Relaxed structures from a DFT study of interstitial H in amorphous In-Ga-Sn oxide (In:Ga:Sn = 4:1:1)

They can include metastable forms and reference structures, such as a clean host or a free molecule. Learned potentials proposed many of the starting structures, and made any amorphous part.

A periodic cell (Ga10HIn40O95Sn10, charge -1), relaxed in r2SCAN:
156
Lattice="12.5766 0 0 0 12.5766 0 0 0 12.5766" pbc="T T T"
O 3.443 4.134 0.201
H 8.417 4.428 0.44
Sn 1.142 0.558 0.712
O 0.932 2.736 0.718
In 10.103 5.423 0.688
O 10.762 10.045 0.779
O 8.621 7.248 0.854
O 11.418 7.088 0.965
O 10.553 3.336 1.09
Ga 0.731 7.18 1.126
Ga 4.413 7.713 1.093
O 6.19 8.399 1.129
In 2.022 9.99 1.063
O 11.724 0.737 1.319
O 3.003 0.817 1.341
O 8.371 1.661 1.305
O 5.377 1.969 1.317
O 5.382 11.411 1.406
In 5.208 4.107 1.487
Sn 1.813 4.41 1.498
In 10.066 8.423 1.882
Sn 7.75 12.354 1.928
O 2.155 6.323 2.041
O 7.019 4.684 2.144
O 4.952 6.296 2.136
O 3.613 9.065 2.112
O 1.084 11.516 2.097
Ga 6.051 9.905 2.241
In 11.406 11.348 2.222
In 7.17 6.733 2.342
O 0.71 8.666 2.28
O 7.876 10.353 2.289
In 11.875 2.56 2.517
In 8.617 3.341 2.617
In 4.57 0.492 2.706
O 3.334 3.874 2.76
O 9.598 5.209 2.809
O 0.285 4.424 2.967
O 9.486 12.18 3.002
O 8.671 7.984 3.398
O 6.562 0.224 3.499
O 0.882 1.613 3.574
O 10.84 9.533 3.551
In 3.548 6.281 3.71
O 10.204 2.298 3.971
O 5.72 9.575 3.979
O 7.106 2.986 4.082
O 3.481 11.828 4.103
In 1.345 12.112 4.129
In 8.811 9.997 4.25
O 11.859 11.952 4.177
In 0.064 8.601 4.253
In 3.667 9.683 4.29
Ga 3.496 3.346 4.534
In 9.394 6.323 4.518
O 7.002 6.38 4.471
O 4.261 1.703 4.747
O 11.544 6.698 4.697
Sn 10.214 0.339 4.76
O 4.611 4.793 4.843
Sn 0.323 5.199 4.884
O 1.825 6.517 4.895
O 1.626 9.967 4.855
O 4.14 7.749 5.085
Sn 6.596 4.556 5.225
In 6.57 1.392 5.338
O 1.893 3.808 5.353
In 0.562 2.25 5.526
In 6.135 8.021 5.58
O 8.758 4.497 5.745
O 11.595 3.843 5.793
O 7.661 9.387 5.815
O 9.442 11.368 5.79
O 8.72 1.343 5.957
Ga 9.844 2.95 5.968
O 1.525 0.404 6.132
In 3.694 0.099 6.23
O 11.41 1.211 6.212
O 9.284 7.184 6.389
O 0.166 8.466 6.366
O 6.205 3.128 6.619
O 3.459 10.594 6.691
O 5.732 0.133 6.801
O 6.436 5.739 7.014
In 2.493 6.214 6.97
In 11.327 7.195 7.021
Sn 1.66 9.62 7.019
O 0.43 5.65 7.059
O 0.154 10.89 7.399
O 3.522 4.502 7.553
In 8.533 5.559 7.64
O 2.848 8.111 7.574
In 8.76 12.377 7.573
Sn 0.015 0.357 7.671
O 6.057 8.569 7.718
In 8.352 8.973 7.678
O 0.67 2.429 7.849
O 9.922 3.029 7.957
In 11.838 4.108 8.117
Sn 5.534 4.271 8.169
O 10.455 8.81 8.209
O 3.251 0.685 8.311
In 4.447 9.757 8.33
O 10.526 5.791 8.368
O 10.739 12.247 8.352
In 2.782 2.728 8.494
Ga 11.242 10.421 8.469
O 7.636 1.071 8.81
O 8.379 10.743 8.838
In 5.479 0.699 8.908
O 8.134 7.264 8.936
O 4.89 2.677 9.124
O 7.555 4.235 9.106
Ga 8.559 2.618 9.19
O 2.172 9.938 9.306
O 0.653 0.071 9.5
In 6.098 7.362 9.53
O 5.059 5.578 9.622
O 4.737 11.408 9.653
In 9.942 7.16 10.024
O 4.535 8.589 10.025
O 12.453 4.453 10.076
O 2.081 6.674 10.093
O 11.594 10.476 10.242
In 2.51 11.9 10.158
O 2.543 3.595 10.361
O 11.938 7.473 10.482
Ga 0.453 6.045 10.761
Sn 2.709 8.546 10.787
Ga 11.872 12.271 10.827
In 3.552 5.347 11.009
In 8.705 10.886 10.969
O 11.763 1.609 11.102
O 8.617 2.532 11.057
In 0.761 2.863 11.109
O 5.264 0.787 11.246
O 9.669 5.504 11.2
In 7.664 4.806 11.317
O 9.38 8.817 11.302
O 2.19 1.092 11.426
O 6.841 6.778 11.395
O 6.918 9.796 11.39
O 10.082 12.311 11.5
In 11.673 9.118 11.76
In 5.391 11.21 11.805
O 3.27 10.384 11.883
O 6 3.704 11.981
O 3.641 7.218 12.135
O 0.603 11.614 12.074
In 6.908 1.78 12.203
Ga 7.644 8.245 12.166
In 3.866 2.017 12.271
O 1.167 8.555 12.261
In 10.124 1.672 12.402
O 7.473 12.237 12.462
O 0.825 5.557 12.55

A periodic cell (Ga10HIn40O95Sn10, charge -1), relaxed in HSE06:
156
Lattice="12.5766 0 0 0 12.5766 0 0 0 12.5766" pbc="T T T"
O 3.444 4.108 0.178
H 8.418 4.433 0.445
Sn 1.153 0.565 0.721
O 0.952 2.731 0.709
In 10.086 5.404 0.691
O 10.813 10.018 0.776
O 8.602 7.272 0.852
O 11.402 7.041 1.009
O 10.591 3.335 1.056
Ga 0.712 7.147 1.139
Ga 4.434 7.72 1.105
In 2.017 9.939 1.114
O 6.197 8.413 1.155
O 11.751 0.73 1.29
O 8.378 1.703 1.307
O 5.373 1.983 1.326
O 3.004 0.792 1.361
O 5.375 11.4 1.419
In 5.206 4.118 1.479
Sn 1.82 4.396 1.496
In 10.066 8.412 1.865
Sn 7.783 12.392 1.945
O 2.138 6.295 2.061
O 4.949 6.299 2.143
O 3.593 9.024 2.144
O 1.069 11.497 2.067
O 7.001 4.692 2.167
In 11.389 11.36 2.206
O 0.698 8.631 2.29
Ga 6.094 9.927 2.258
O 7.903 10.394 2.342
In 7.174 6.731 2.356
In 11.863 2.555 2.504
In 8.59 3.347 2.632
In 4.587 0.492 2.711
O 3.34 3.857 2.735
O 9.585 5.184 2.812
O 0.304 4.388 2.976
O 9.529 12.25 2.957
O 8.689 7.957 3.392
O 6.58 0.258 3.486
O 10.813 9.532 3.53
O 0.845 1.586 3.561
In 3.552 6.289 3.713
O 10.215 2.296 3.969
O 5.733 9.587 3.988
O 7.117 3.004 4.115
O 3.466 11.818 4.09
In 1.331 12.106 4.1
In 0.014 8.591 4.224
O 11.852 11.921 4.163
In 3.684 9.685 4.263
In 8.813 9.956 4.271
Ga 3.5 3.339 4.508
In 9.409 6.302 4.514
O 6.987 6.392 4.49
Sn 10.226 0.341 4.749
O 4.27 1.696 4.696
O 11.564 6.662 4.668
O 4.611 4.787 4.815
O 1.629 9.938 4.809
Sn 0.335 5.172 4.88
O 1.85 6.46 4.922
O 4.138 7.769 5.072
Sn 6.584 4.573 5.235
In 6.585 1.405 5.347
O 1.895 3.764 5.341
In 0.552 2.229 5.513
In 6.115 8.032 5.608
O 11.606 3.829 5.79
O 8.753 4.499 5.755
O 7.688 9.327 5.833
O 9.401 11.388 5.751
O 8.738 1.348 5.951
Ga 9.845 2.954 5.966
O 1.503 0.375 6.095
In 3.706 0.1 6.179
O 11.422 1.179 6.205
O 0.108 8.486 6.311
O 9.323 7.16 6.372
O 6.177 3.149 6.615
O 3.429 10.6 6.712
O 5.748 0.13 6.767
Sn 1.647 9.606 6.903
O 6.437 5.744 7.027
In 2.47 6.212 6.984
In 11.331 7.181 7.019
O 0.416 5.646 7.059
O 0.209 10.867 7.436
O 3.536 4.541 7.559
In 8.538 5.574 7.63
O 2.766 8.12 7.571
In 8.787 12.396 7.571
Sn 0.056 0.344 7.654
O 6.001 8.62 7.731
In 8.352 9.002 7.705
O 0.663 2.422 7.831
O 9.923 3.026 7.954
O 3.318 0.811 8.131
In 11.831 4.096 8.123
Sn 5.543 4.278 8.182
O 10.462 8.814 8.201
O 10.776 12.224 8.321
O 10.523 5.794 8.374
In 4.363 9.789 8.393
In 2.789 2.765 8.456
Ga 11.277 10.407 8.47
O 7.622 1.081 8.771
O 8.4 10.767 8.841
In 5.424 0.72 8.869
O 8.129 7.288 8.911
O 7.566 4.253 9.099
Ga 8.541 2.623 9.178
O 4.911 2.708 9.163
O 2.17 9.891 9.429
O 0.684 0.08 9.485
In 6.082 7.372 9.495
O 5.066 5.584 9.632
O 4.634 11.466 9.691
In 9.927 7.16 10.023
O 4.533 8.583 10.046
O 12.433 4.443 10.083
O 2.079 6.658 10.134
O 11.613 10.49 10.245
O 2.503 3.621 10.308
In 2.378 11.774 10.381
O 11.916 7.451 10.515
Ga 0.444 6.027 10.773
Sn 2.721 8.505 10.838
Ga 11.866 12.3 10.798
O 8.612 2.521 11.043
In 3.551 5.322 10.998
In 8.709 10.901 10.97
O 11.77 1.618 11.089
In 0.773 2.859 11.106
O 9.642 5.528 11.208
O 5.293 0.798 11.28
In 7.656 4.837 11.314
O 9.374 8.835 11.286
O 2.207 1.108 11.449
O 6.856 6.816 11.352
O 6.927 9.85 11.428
O 10.086 12.322 11.488
In 11.687 9.119 11.737
In 5.387 11.244 11.827
O 6.035 3.729 12.009
O 3.282 10.349 11.97
O 0.663 11.653 12.011
In 6.919 1.802 12.216
O 3.656 7.195 12.159
Ga 7.641 8.264 12.155
In 3.878 1.984 12.312
O 1.16 8.54 12.287
In 10.126 1.696 12.375
O 7.497 12.266 12.512
O 0.825 5.543 12.561

A periodic cell (Ga10HIn40O95Sn10, charge -1), relaxed in r2SCAN:
156
Lattice="12.5766 0 0 0 12.5766 0 0 0 12.5766" pbc="T T T"
O 0.805 5.666 0.163
O 3.457 4.195 0.295
Sn 1.08 0.678 0.506
O 10.723 10.159 0.733
O 0.888 2.887 0.752
In 10.227 5.549 0.827
O 8.665 7.285 0.811
In 2.045 10.091 1.028
O 10.464 3.441 1.095
O 11.442 7.23 1.1
O 7.309 4.664 1.225
Ga 0.792 7.276 1.22
Ga 4.417 7.609 1.16
O 6.194 8.342 1.154
O 2.901 1.034 1.339
O 8.386 1.618 1.342
O 5.383 1.943 1.285
O 11.656 0.795 1.398
O 5.4 11.432 1.375
In 5.279 4.042 1.513
Sn 1.871 4.471 1.579
In 9.979 8.578 1.851
Sn 7.733 12.324 1.937
O 2.291 6.414 2.094
O 3.702 9.103 2.076
O 1.112 11.622 2.074
O 5.089 6.165 2.173
Ga 5.991 9.88 2.223
In 11.465 11.393 2.216
In 7.288 6.608 2.273
O 0.797 8.768 2.331
O 7.844 10.322 2.27
In 11.91 2.632 2.487
In 8.578 3.345 2.55
In 4.496 0.504 2.616
O 9.347 5.322 2.772
O 3.39 3.943 2.868
O 0.286 4.52 2.982
O 9.446 12.123 3.053
O 8.674 8.019 3.398
O 6.512 0.305 3.456
O 10.846 9.598 3.529
O 0.853 1.713 3.631
O 6.809 3.282 3.777
In 3.594 6.268 3.778
O 10.162 2.363 3.896
O 5.723 9.761 4.013
O 3.461 11.882 4.084
In 1.342 12.216 4.095
In 3.629 9.736 4.248
In 8.826 10.077 4.237
O 11.859 12.005 4.189
In 0.028 8.654 4.273
O 6.924 6.428 4.396
In 9.418 6.42 4.543
Ga 3.482 3.378 4.636
O 11.558 6.735 4.637
Sn 10.2 0.38 4.749
O 4.247 1.733 4.808
Sn 0.317 5.243 4.915
O 1.603 10.003 4.875
O 1.86 6.498 4.99
O 4.174 7.835 4.997
O 4.536 4.858 5.057
In 6.502 1.477 5.231
Sn 6.551 4.656 5.264
O 1.868 3.836 5.428
O 8.662 4.567 5.518
In 6.155 8.157 5.473
In 0.52 2.298 5.576
O 11.549 3.893 5.732
O 8.637 1.398 5.792
Ga 9.738 3.039 5.765
O 7.816 9.29 5.81
O 9.428 11.425 5.807
O 1.512 0.445 6.144
O 11.365 1.248 6.229
In 3.71 0.094 6.25
O 0.16 8.425 6.386
O 9.371 7.04 6.492
O 6.261 3.131 6.57
O 3.473 10.576 6.68
O 5.777 0.18 6.793
Sn 1.674 9.578 7
O 6.488 5.682 7.112
In 2.47 6.106 7.056
O 0.372 5.598 7.155
In 11.366 7.168 7.185
O 0.169 10.857 7.401
O 2.864 8.048 7.535
Sn 0.001 0.324 7.644
O 9.649 3.289 7.644
In 8.734 12.419 7.557
O 3.496 4.408 7.681
In 8.601 5.405 7.675
O 6.099 8.536 7.665
In 8.37 8.934 7.733
O 0.591 2.447 7.92
In 11.666 3.998 8.11
Sn 5.57 4.18 8.214
O 10.46 8.81 8.223
O 3.236 0.634 8.312
In 4.459 9.676 8.297
O 10.732 12.235 8.307
Ga 11.236 10.42 8.457
In 2.739 2.644 8.63
O 10.571 5.768 8.59
O 8.371 10.756 8.829
In 5.585 0.646 8.912
O 7.785 1.142 8.883
O 8.167 7.197 8.954
O 4.891 2.582 9.12
O 7.57 4.207 9.229
Ga 8.748 2.687 9.343
O 2.205 9.881 9.296
O 0.637 0.033 9.478
In 6.121 7.264 9.46
O 5.062 5.505 9.645
O 4.794 11.344 9.575
O 10.633 3.212 9.973
O 4.555 8.488 9.979
In 2.576 11.868 10.035
O 2.06 6.624 10.161
In 9.836 7.049 10.213
O 11.557 10.439 10.244
O 2.518 3.462 10.533
H 10.36 4.013 10.489
O 11.843 7.339 10.67
Sn 2.757 8.507 10.82
Ga 11.943 12.214 10.825
Ga 0.452 5.956 10.87
In 3.572 5.295 11.049
In 8.747 10.906 10.961
In 0.438 3.321 11.149
O 5.305 0.698 11.216
O 8.499 2.599 11.286
O 9.364 8.819 11.321
O 10.12 12.46 11.288
O 2.364 0.865 11.385
O 9.541 5.34 11.437
O 6.855 6.76 11.377
O 6.924 9.803 11.376
O 12.2 1.477 11.55
In 7.466 4.729 11.479
In 11.709 9.123 11.795
In 5.376 11.166 11.763
O 5.766 3.557 11.851
O 3.326 10.314 11.864
In 3.855 2.091 12.13
O 0.556 11.507 12.142
In 6.87 1.68 12.228
O 3.692 7.173 12.157
Ga 7.581 8.257 12.172
O 1.2 8.568 12.286
In 10.164 1.672 12.413
O 7.577 12.187 12.468

A periodic cell (Ga10HIn40O95Sn10, charge -1), relaxed in HSE06:
156
Lattice="12.5766 0 0 0 12.5766 0 0 0 12.5766" pbc="T T T"
O 0.85 5.659 0.161
O 3.46 4.174 0.265
Sn 1.076 0.66 0.488
O 0.913 2.872 0.742
O 10.774 10.102 0.748
In 10.204 5.519 0.832
O 8.667 7.301 0.815
O 10.478 3.427 1.088
In 2.065 10.046 1.081
O 7.291 4.682 1.246
O 11.451 7.132 1.184
Ga 0.789 7.241 1.241
Ga 4.448 7.621 1.165
O 6.212 8.358 1.183
O 2.892 0.981 1.331
O 5.359 1.949 1.286
O 11.682 0.786 1.379
O 8.378 1.649 1.353
O 5.382 11.416 1.398
In 5.271 4.053 1.487
Sn 1.888 4.449 1.576
In 10.032 8.527 1.858
Sn 7.757 12.353 1.968
O 2.273 6.371 2.134
O 3.69 9.06 2.122
O 1.099 11.587 2.057
O 5.085 6.17 2.175
In 11.457 11.396 2.206
In 7.298 6.612 2.283
O 0.797 8.733 2.341
Ga 6.025 9.897 2.253
O 7.852 10.362 2.341
In 11.913 2.619 2.471
In 4.498 0.493 2.615
In 8.562 3.344 2.569
O 3.407 3.9 2.831
O 9.334 5.3 2.77
O 0.313 4.474 2.982
O 9.487 12.172 3.012
O 8.71 7.989 3.395
O 6.512 0.328 3.453
O 10.841 9.598 3.525
O 0.831 1.691 3.624
O 6.825 3.27 3.807
In 3.604 6.286 3.785
O 10.168 2.36 3.893
O 5.729 9.752 4.037
O 3.444 11.875 4.079
In 1.332 12.218 4.066
In 3.646 9.735 4.246
O 11.855 11.992 4.18
In 0.007 8.639 4.255
In 8.84 10.032 4.253
O 6.909 6.435 4.397
In 9.453 6.392 4.534
Ga 3.489 3.374 4.607
O 11.588 6.71 4.57
Sn 10.202 0.382 4.733
O 4.242 1.725 4.801
O 1.612 9.972 4.849
Sn 0.331 5.229 4.893
O 4.545 4.85 5.016
O 1.877 6.465 5.012
O 4.176 7.843 5.014
In 6.495 1.49 5.239
Sn 6.554 4.664 5.261
O 1.872 3.813 5.402
O 8.654 4.564 5.499
In 6.152 8.151 5.497
In 0.514 2.297 5.557
Ga 9.737 3.044 5.749
O 11.563 3.893 5.711
O 8.643 1.401 5.786
O 7.859 9.208 5.823
O 9.38 11.442 5.765
O 1.499 0.438 6.121
In 3.694 0.099 6.243
O 11.369 1.239 6.21
O 0.118 8.438 6.356
O 9.432 6.976 6.478
O 6.241 3.151 6.564
O 3.448 10.586 6.703
O 5.746 0.206 6.792
Sn 1.662 9.571 6.921
O 6.496 5.681 7.114
In 2.443 6.116 7.063
O 0.358 5.603 7.152
In 11.371 7.17 7.212
O 0.217 10.856 7.424
O 2.797 8.063 7.545
In 8.75 12.433 7.544
Sn 0.009 0.33 7.616
O 9.651 3.321 7.621
O 3.495 4.445 7.686
In 8.614 5.41 7.671
O 6.07 8.567 7.677
In 8.35 8.97 7.769
O 0.583 2.458 7.889
In 11.659 4.006 8.096
Sn 5.57 4.191 8.212
O 10.45 8.838 8.183
O 10.744 12.218 8.249
O 3.208 0.668 8.29
In 4.41 9.683 8.332
Ga 11.259 10.42 8.435
In 2.733 2.674 8.611
O 10.581 5.783 8.625
O 7.787 1.156 8.848
O 8.352 10.791 8.831
In 5.579 0.657 8.905
O 8.169 7.214 8.938
O 4.887 2.588 9.093
O 7.572 4.218 9.223
Ga 8.739 2.698 9.339
In 6.117 7.26 9.447
O 2.241 9.898 9.379
O 0.615 0.066 9.454
O 4.765 11.374 9.581
O 5.071 5.497 9.663
O 10.61 3.217 9.938
O 4.552 8.467 9.978
In 2.556 11.908 9.987
O 2.049 6.657 10.197
In 9.813 7.05 10.242
O 11.551 10.462 10.219
O 2.489 3.485 10.498
H 10.358 4.009 10.464
O 11.807 7.353 10.738
Ga 11.929 12.243 10.807
Ga 0.441 5.982 10.893
Sn 2.78 8.524 10.867
In 3.541 5.305 11.036
In 8.725 10.92 10.963
O 5.319 0.699 11.235
In 0.442 3.335 11.166
O 8.5 2.58 11.279
O 9.331 8.84 11.301
O 10.108 12.457 11.29
O 2.37 0.86 11.38
O 6.88 6.785 11.355
O 6.913 9.847 11.42
O 12.182 1.499 11.538
In 7.454 4.744 11.476
O 9.513 5.342 11.452
In 11.768 9.184 11.768
In 5.346 11.177 11.792
O 5.803 3.551 11.867
O 3.363 10.26 11.955
O 0.533 11.524 12.111
In 6.876 1.685 12.247
In 3.853 2.058 12.165
O 3.706 7.168 12.176
Ga 7.59 8.279 12.172
O 1.203 8.568 12.31
In 10.158 1.677 12.405
O 7.593 12.208 12.524
